Relaxed structures from a DFT study of interstitial C at the asymmetric 33.6° grain boundary (-2 -13 5)/(-3 -3 2) (Σ33) in bcc Mo

They can include metastable forms and reference structures, such as a clean host or a free molecule. Learned potentials proposed many of the starting structures, and made any amorphous part.

The clean boundary (Mo280), relaxed in r2SCAN:
280
Lattice="10.4499 0 0 0 13.3676 0 4.4155 5.5211 31.82" pbc="T T T"
Mo 2.848 9.286 0.103
Mo 8.073 9.286 0.103
Mo 3.328 1.112 0.344
Mo 8.553 1.112 0.344
Mo 3.799 6.314 0.564
Mo 9.024 6.314 0.564
Mo 4.272 11.513 0.778
Mo 9.497 11.513 0.778
Mo 4.752 3.34 1.018
Mo 9.978 3.34 1.018
Mo 5.226 8.541 1.22
Mo 10.45 8.541 1.22
Mo 0.476 0.372 1.459
Mo 5.701 0.373 1.459
Mo 0.954 5.566 1.682
Mo 6.179 5.566 1.682
Mo 1.421 10.773 1.907
Mo 6.646 10.773 1.907
Mo 1.903 2.601 2.141
Mo 7.127 2.601 2.141
Mo 2.376 7.795 2.339
Mo 7.601 7.795 2.339
Mo 2.852 13.001 2.58
Mo 8.077 13.001 2.58
Mo 3.334 4.822 2.802
Mo 8.559 4.822 2.802
Mo 3.79 10.028 3.009
Mo 9.015 10.028 3.008
Mo 4.277 1.862 3.273
Mo 9.502 1.861 3.272
Mo 4.748 7.049 3.464
Mo 9.972 7.049 3.463
Mo 5.215 12.252 3.688
Mo 10.44 12.253 3.688
Mo 5.718 4.082 3.944
Mo 10.943 4.082 3.944
Mo 0.941 9.276 4.119
Mo 6.166 9.276 4.119
Mo 1.424 1.117 4.363
Mo 6.649 1.117 4.363
Mo 1.895 6.289 4.573
Mo 7.119 6.289 4.573
Mo 2.36 11.514 4.832
Mo 7.584 11.514 4.833
Mo 2.87 3.36 5.06
Mo 8.095 3.36 5.06
Mo 3.319 8.538 5.231
Mo 8.544 8.539 5.231
Mo 3.803 13.74 5.498
Mo 9.028 13.74 5.498
Mo 4.279 5.537 5.692
Mo 9.504 5.537 5.692
Mo 4.689 10.738 5.894
Mo 9.913 10.738 5.894
Mo 5.233 2.635 6.208
Mo 10.458 2.634 6.208
Mo 10.914 7.813 6.35
Mo 5.689 7.813 6.35
Mo 0.928 12.995 6.558
Mo 6.153 12.995 6.558
Mo 1.475 4.795 6.897
Mo 6.699 4.796 6.897
Mo 1.868 9.955 7.014
Mo 7.092 9.956 7.014
Mo 2.402 1.961 7.219
Mo 7.627 1.961 7.219
Mo 2.847 7.074 7.363
Mo 8.071 7.075 7.363
Mo 3.205 12.386 7.779
Mo 8.43 12.387 7.779
Mo 3.85 4.054 8.184
Mo 9.075 4.053 8.185
Mo 4.189 9.105 8.247
Mo 9.414 9.103 8.248
Mo 5.279 6.303 8.428
Mo 10.505 6.302 8.427
Mo 5.052 14.415 8.38
Mo 10.278 14.414 8.38
Mo 5.453 11.391 8.585
Mo 10.679 11.389 8.585
Mo 2.583 6.034 9.636
Mo 7.808 6.033 9.636
Mo 2.709 10.654 9.714
Mo 7.934 10.654 9.715
Mo 2.646 15.014 9.686
Mo 7.871 15.013 9.686
Mo 6.407 3.806 9.969
Mo 11.632 3.807 9.971
Mo 6.543 8.41 9.972
Mo 11.767 8.409 9.975
Mo 6.599 12.862 10.337
Mo 11.824 12.862 10.336
Mo 5.007 6.072 10.927
Mo 10.232 6.073 10.927
Mo 5.063 15.06 10.939
Mo 10.288 15.06 10.939
Mo 5.09 10.515 10.986
Mo 10.315 10.515 10.987
Mo 3.595 3.855 11.496
Mo 8.82 3.855 11.496
Mo 3.639 8.304 11.466
Mo 8.863 8.304 11.467
Mo 3.712 12.807 11.525
Mo 8.937 12.807 11.525
Mo 2.164 6.103 12.203
Mo 7.389 6.103 12.203
Mo 2.23 10.551 12.282
Mo 7.455 10.551 12.282
Mo 2.208 15.045 12.261
Mo 7.433 15.046 12.261
Mo 6.012 8.312 12.845
Mo 11.237 8.312 12.846
Mo 6 3.885 12.863
Mo 11.225 3.886 12.863
Mo 6.032 12.796 12.925
Mo 11.257 12.797 12.925
Mo 4.559 6.094 13.543
Mo 9.784 6.094 13.544
Mo 4.59 10.548 13.585
Mo 9.815 10.548 13.585
Mo 4.577 15.031 13.571
Mo 9.801 15.031 13.571
Mo 3.154 3.885 14.213
Mo 8.379 3.885 14.213
Mo 3.16 8.317 14.202
Mo 8.385 8.317 14.202
Mo 3.18 12.797 14.238
Mo 8.405 12.796 14.238
Mo 6.943 6.102 14.883
Mo 12.168 6.102 14.883
Mo 6.965 10.55 14.908
Mo 12.19 10.55 14.909
Mo 6.958 15.019 14.917
Mo 12.183 15.02 14.917
Mo 5.534 3.872 15.562
Mo 10.759 3.872 15.562
Mo 5.531 8.325 15.56
Mo 10.756 8.325 15.56
Mo 5.551 12.786 15.588
Mo 10.776 12.786 15.588
Mo 4.09 6.102 16.232
Mo 9.315 6.102 16.232
Mo 4.11 10.563 16.26
Mo 9.334 10.563 16.26
Mo 4.106 15.017 16.258
Mo 9.331 15.017 16.258
Mo 2.682 3.869 16.903
Mo 7.907 3.869 16.903
Mo 2.676 8.338 16.911
Mo 7.901 8.339 16.912
Mo 2.698 12.787 16.937
Mo 7.922 12.787 16.937
Mo 6.461 6.092 17.582
Mo 11.685 6.092 17.582
Mo 6.481 10.572 17.618
Mo 11.705 10.572 17.618
Mo 6.487 15.004 17.607
Mo 11.712 15.004 17.607
Mo 5.064 3.858 18.249
Mo 10.289 3.858 18.249
Mo 5.051 8.34 18.235
Mo 10.275 8.341 18.235
Mo 5.082 12.795 18.276
Mo 10.307 12.795 18.276
Mo 3.609 6.092 18.895
Mo 8.834 6.092 18.895
Mo 3.628 10.577 18.974
Mo 8.853 10.577 18.975
Mo 3.64 15.003 18.957
Mo 8.865 15.003 18.957
Mo 7.41 8.337 19.538
Mo 12.635 8.337 19.538
Mo 7.433 3.843 19.559
Mo 12.658 3.843 19.559
Mo 7.476 12.786 19.617
Mo 12.701 12.786 19.617
Mo 5.928 6.082 20.295
Mo 11.153 6.082 20.295
Mo 6.046 15.034 20.324
Mo 11.27 15.034 20.324
Mo 6.002 10.585 20.353
Mo 11.226 10.585 20.354
Mo 4.551 8.374 20.833
Mo 9.776 8.373 20.834
Mo 4.578 3.828 20.881
Mo 9.803 3.829 20.881
Mo 4.633 12.816 20.893
Mo 9.858 12.817 20.893
Mo 3.042 6.026 21.484
Mo 8.267 6.027 21.483
Mo 3.098 10.479 21.845
Mo 8.323 10.478 21.848
Mo 3.234 15.081 21.849
Mo 8.459 15.082 21.851
Mo 6.994 3.876 22.134
Mo 12.219 3.875 22.134
Mo 6.932 8.234 22.105
Mo 12.156 8.234 22.106
Mo 7.058 12.855 22.184
Mo 12.282 12.855 22.184
Mo 4.186 7.5 23.235
Mo 9.412 7.498 23.235
Mo 4.588 4.474 23.44
Mo 9.813 4.474 23.44
Mo 4.361 12.587 23.393
Mo 9.586 12.586 23.392
Mo 5.452 9.786 23.572
Mo 10.677 9.783 23.573
Mo 5.79 14.836 23.635
Mo 11.015 14.835 23.636
Mo 6.435 6.502 24.041
Mo 11.66 6.502 24.041
Mo 6.794 11.814 24.457
Mo 12.019 11.814 24.457
Mo 7.239 16.927 24.601
Mo 12.463 16.928 24.601
Mo 7.773 8.933 24.806
Mo 12.998 8.933 24.806
Mo 8.166 14.093 24.923
Mo 13.39 14.093 24.923
Mo 8.713 5.893 25.262
Mo 13.938 5.894 25.262
Mo 3.951 11.075 25.47
Mo 9.176 11.076 25.47
Mo 4.407 16.255 25.612
Mo 9.633 16.254 25.612
Mo 4.952 8.151 25.926
Mo 10.177 8.151 25.926
Mo 5.361 13.351 26.128
Mo 10.586 13.351 26.128
Mo 5.837 5.148 26.321
Mo 11.062 5.149 26.322
Mo 6.322 10.35 26.589
Mo 11.547 10.35 26.589
Mo 6.77 15.528 26.76
Mo 11.995 15.528 26.76
Mo 7.281 7.375 26.987
Mo 12.506 7.375 26.988
Mo 7.746 12.6 27.247
Mo 12.971 12.6 27.247
Mo 8.217 17.772 27.457
Mo 13.442 17.772 27.457
Mo 8.699 9.612 27.701
Mo 13.924 9.612 27.701
Mo 3.922 14.807 27.876
Mo 9.148 14.807 27.876
Mo 4.426 6.636 28.132
Mo 9.65 6.636 28.132
Mo 4.893 11.84 28.357
Mo 10.118 11.84 28.356
Mo 5.363 17.027 28.548
Mo 10.588 17.027 28.547
Mo 5.851 8.86 28.812
Mo 11.075 8.86 28.811
Mo 6.306 14.067 29.018
Mo 11.531 14.067 29.018
Mo 6.789 5.888 29.24
Mo 12.014 5.888 29.24
Mo 7.264 11.094 29.481
Mo 12.489 11.094 29.481
Mo 7.738 16.288 29.679
Mo 12.963 16.288 29.679
Mo 8.219 8.116 29.913
Mo 13.444 8.116 29.913
Mo 8.687 13.323 30.138
Mo 13.911 13.323 30.138
Mo 9.164 18.516 30.361
Mo 14.389 18.516 30.361
Mo 4.415 10.348 30.6
Mo 9.64 10.348 30.6
Mo 4.888 15.548 30.802
Mo 10.113 15.548 30.802
Mo 5.369 7.375 31.042
Mo 10.594 7.375 31.042
Mo 5.841 12.575 31.256
Mo 11.066 12.575 31.256
Mo 6.312 17.776 31.476
Mo 11.537 17.776 31.476
Mo 6.792 9.603 31.717
Mo 12.017 9.603 31.717
